Relaxed crystal structures

Cr4CH3 (Pm-3m), relaxed in r2SCAN:
{"group": "Pm-3m", "cell": {"a": 3.942}, "sites": [["Cr", "1a", 0, 0, 0], ["Cr", "3c", 0, 0.5, 0.5], ["C", "1b", 0.5, 0.5, 0.5], ["H", "3d", 0.5, 0, 0]]}

Sc4Mn2CH (Fd-3m), relaxed in r2SCAN:
{"group": "Fd-3m", "origin": 2, "cell": {"a": 12.723}, "sites": [["Sc", "48f", 0.3028, 0.125, 0.125], ["Sc", "16d", 0.5, 0.5, 0.5], ["Mn", "32e", 0.2926, 0.2926, 0.2926], ["C", "16c", 0, 0, 0], ["H", "8a", 0.125, 0.125, 0.125], ["H", "8b", 0.375, 0.375, 0.375]]}

Sc4Mn2CH (Fd-3m), no spin, relaxed in r2SCAN:
{"group": "Fd-3m", "origin": 2, "cell": {"a": 12.317}, "sites": [["Sc", "48f", 0.3077, 0.125, 0.125], ["Sc", "16d", 0.5, 0.5, 0.5], ["Mn", "32e", 0.2974, 0.2974, 0.2974], ["C", "16c", 0, 0, 0], ["H", "8a", 0.125, 0.125, 0.125], ["H", "8b", 0.375, 0.375, 0.375]]}

Ca3Fe2C2H (I-4m2), relaxed in r2SCAN:
{"group": "I-4m2", "cell": {"a": 3.832, "c": 18.76}, "sites": [["Ca", "2a", 0, 0, 0], ["Ca", "4e", 0, 0, 0.1738], ["Fe", "4e", 0, 0, 0.4169], ["C", "4f", 0, 0.5, 0.0912], ["H", "2d", 0, 0.5, 0.75]]}

Cr4CH3 (Pm-3m), relaxed in OFR2:
{"group": "Pm-3m", "cell": {"a": 3.889}, "sites": [["Cr", "1a", 0, 0, 0], ["Cr", "3c", 0, 0.5, 0.5], ["C", "1b", 0.5, 0.5, 0.5], ["H", "3d", 0.5, 0, 0]]}

Cr4CH3 (R-3m), relaxed in r2SCAN:
{"group": "R-3m", "cell": {"a": 2.836, "c": 27.143}, "sites": [["Cr", "6c", 0, 0, 0.1247], ["Cr", "6c", 0, 0, 0.3746], ["C", "3a", 0, 0, 0], ["H", "6c", 0, 0, 0.2522], ["H", "3b", 0, 0, 0.5]]}

Zr4V2CH (Fd-3m), no spin, relaxed in r2SCAN:
{"group": "Fd-3m", "origin": 2, "cell": {"a": 12.532}, "sites": [["Zr", "48f", 0.3093, 0.125, 0.125], ["Zr", "16d", 0.5, 0.5, 0.5], ["V", "32e", 0.2926, 0.2926, 0.2926], ["C", "16c", 0, 0, 0], ["H", "8a", 0.125, 0.125, 0.125], ["H", "8b", 0.375, 0.375, 0.375]]}

Sc3VCr2CH (Fd-3m), relaxed in r2SCAN:
{"group": "Fd-3m", "origin": 2, "cell": {"a": 12.44}, "sites": [["Sc", "48f", 0.3122, 0.125, 0.125], ["V", "16d", 0.5, 0.5, 0.5], ["Cr", "32e", 0.2936, 0.2936, 0.2936], ["C", "16c", 0, 0, 0], ["H", "8a", 0.125, 0.125, 0.125], ["H", "8b", 0.375, 0.375, 0.375]]}

Sc6V6C2NH (Ima2), relaxed in r2SCAN:
{"group": "Ima2", "cell": {"a": 8.996, "b": 12.359, "c": 8.994}, "sites": [["Sc", "4b", 0.25, 0.0538, 0], ["Sc", "4b", 0.25, 0.6963, 0.0073], ["Sc", "8c", 0.0737, 0.6263, 0.3308], ["Sc", "8c", 0.0769, 0.6247, 0.6777], ["V", "4a", 0, 0, 0.5028], ["V", "4b", 0.25, 0.0469, 0.6545], ["V", "4b", 0.25, 0.0585, 0.3623], ["V", "4b", 0.25, 0.2447, 0.7456], ["V", "8c", 0.081, 0.1799, 0.5228], ["C", "4a", 0, 0, 0.0045], ["C", "4b", 0.25, 0.7464, 0.7597], ["N", "4b", 0.25, 0.6245, 0.5056], ["H", "4b", 0.25, 0.1995, 0.4239]]}

Sc3V3CH (Cm), relaxed in r2SCAN:
{"group": "Cm", "cell": {"a": 15.098, "b": 8.882, "c": 8.998, "beta": 126.52}, "sites": [["Sc", "2a", 0, 0, 0], ["Sc", "2a", 0.1204, 0, 0.6194], ["Sc", "2a", 0.3725, 0, 0.3715], ["Sc", "2a", 0.7458, 0, 0.2458], ["Sc", "4b", 0.1862, 0.1842, 0.0012], ["Sc", "4b", 0.1864, 0.1865, 0.3704], ["Sc", "4b", 0.4371, 0.316, 0.254], ["Sc", "4b", 0.4384, 0.3125, 0.6178], ["V", "2a", 0.3635, 0, 0.702], ["V", "2a", 0.3796, 0, 0.0374], ["V", "2a", 0.5601, 0, 0.8271], ["V", "2a", 0.5708, 0, 0.3471], ["V", "2a", 0.768, 0, 0.9275], ["V", "2a", 0.7709, 0, 0.6122], ["V", "4b", 0.1367, 0.3359, 0.6249], ["V", "4b", 0.3132, 0.234, 0.815], ["V", "4b", 0.4979, 0.1698, 0.9856], ["C", "2a", 0.0563, 0, 0.8029], ["C", "2a", 0.0626, 0, 0.3085], ["C", "4b", 0.3086, 0.2494, 0.3075], ["H", "2a", 0.184, 0, 0.1725], ["H", "2a", 0.5266, 0, 0.117], ["H", "2a", 0.6283, 0, 0.7235], ["H", "2a", 0.9371, 0, 0.4287]]}
